Relaxed crystal structures

La2CuMnO6 (P-1), relaxed in r2SCAN+rVV10:
{"group": "P-1", "cell": {"a": 5.453, "b": 5.49, "c": 5.338, "alpha": 62.25, "beta": 62.22, "gamma": 59.08}, "sites": [["Cu", "1a", 0, 0, 0], ["Mn", "1h", 0.5, 0.5, 0.5], ["La", "2i", 0.2514, 0.2457, 0.2522], ["O", "2i", 0.7514, 0.1923, 0.3152], ["O", "2i", 0.319, 0.7431, 0.1885], ["O", "2i", 0.212, 0.3263, 0.7194]]}

La2CuCrO6 (R-3), relaxed in r2SCAN+rVV10:
{"group": "R-3", "cell": {"a": 5.528, "c": 13.152}, "sites": [["Cu", "3a", 0, 0, 0], ["Cr", "3b", 0, 0, 0.5], ["La", "6c", 0, 0, 0.2498], ["O", "18f", 0.1036, 0.3412, 0.0844]]}

La2CuRhO6 (R-3), relaxed in r2SCAN+rVV10:
{"group": "R-3", "cell": {"a": 5.631, "c": 13.091}, "sites": [["Cu", "3a", 0, 0, 0], ["Rh", "3b", 0, 0, 0.5], ["La", "6c", 0, 0, 0.2501], ["O", "18f", 0.0881, 0.3321, 0.0834]]}

La2CuIrO6 (P-1), relaxed in r2SCAN+rVV10:
{"group": "P-1", "cell": {"a": 5.478, "b": 5.524, "c": 5.374, "alpha": 64.11, "beta": 63.37, "gamma": 61.52}, "sites": [["Cu", "1a", 0, 0, 0], ["Ir", "1h", 0.5, 0.5, 0.5], ["La", "2i", 0.25, 0.2456, 0.2537], ["O", "2i", 0.7556, 0.1671, 0.3328], ["O", "2i", 0.3346, 0.7597, 0.1647], ["O", "2i", 0.1779, 0.3417, 0.7292]]}

CuCoSc2O6 (R3), relaxed in r2SCAN+rVV10:
{"group": "R3", "cell": {"a": 5.105, "c": 13.415}, "sites": [["Cu", "3a", 0, 0, 0], ["Co", "3a", 0, 0, 0.4946], ["Sc", "3a", 0, 0, 0.2864], ["Sc", "3a", 0, 0, 0.7897], ["O", "9b", 0.0574, 0.362, 0.0709], ["O", "9b", 0.6581, 0.9514, 0.5673]]}

Y2CuCoO6 (R-3), relaxed in r2SCAN+rVV10:
{"group": "R-3", "cell": {"a": 5.38, "c": 12.427}, "sites": [["Y", "6c", 0, 0, 0.2535], ["Cu", "3a", 0, 0, 0], ["Co", "3b", 0, 0, 0.5], ["O", "18f", 0.0106, 0.4173, 0.2501]]}

Bi2CuCoO6 (R3), relaxed in r2SCAN+rVV10:
{"group": "R3", "cell": {"a": 5.451, "c": 13.209}, "sites": [["Cu", "3a", 0, 0, 0], ["Co", "3a", 0, 0, 0.4953], ["Bi", "3a", 0, 0, 0.2685], ["Bi", "3a", 0, 0, 0.7702], ["O", "9b", 0.1094, 0.3609, 0.0713], ["O", "9b", 0.6606, 0.8982, 0.5676]]}

CuCoO3 (R-3), relaxed in r2SCAN+rVV10:
{"group": "R-3", "cell": {"a": 4.823, "c": 13.202}, "sites": [["Cu", "6c", 0, 0, 0.3559], ["Co", "6c", 0, 0, 0.1568], ["O", "18f", 0.3119, 0.0148, 0.246]]}

CuCo2ScO6 (R3), relaxed in r2SCAN+rVV10:
{"group": "R3", "cell": {"a": 4.909, "c": 13.578}, "sites": [["Cu", "3a", 0, 0, 0.355], ["Sc", "3a", 0, 0, 0.6361], ["Co", "3a", 0, 0, 0.1545], ["Co", "3a", 0, 0, 0.8362], ["O", "9b", 0.3143, 0.029, 0.2397], ["O", "9b", 0.684, 0.9844, 0.7515]]}

Sr2CuFeO6 (Fm-3m), relaxed in r2SCAN+rVV10:
{"group": "Fm-3m", "cell": {"a": 7.61}, "sites": [["Cu", "4a", 0, 0, 0], ["Fe", "4b", 0.5, 0.5, 0.5], ["Sr", "8c", 0.25, 0.25, 0.25], ["O", "24e", 0.2554, 0, 0]]}

LiCuNi2O6 (R3), relaxed in r2SCAN+rVV10:
{"group": "R3", "cell": {"a": 4.771, "c": 13.223}, "sites": [["Cu", "3a", 0, 0, 0.351], ["Li", "3a", 0, 0, 0.6338], ["Ni", "3a", 0, 0, 0.1553], ["Ni", "3a", 0, 0, 0.8362], ["O", "9b", 0.3131, 0.0201, 0.2403], ["O", "9b", 0.6824, 0.9831, 0.7502]]}
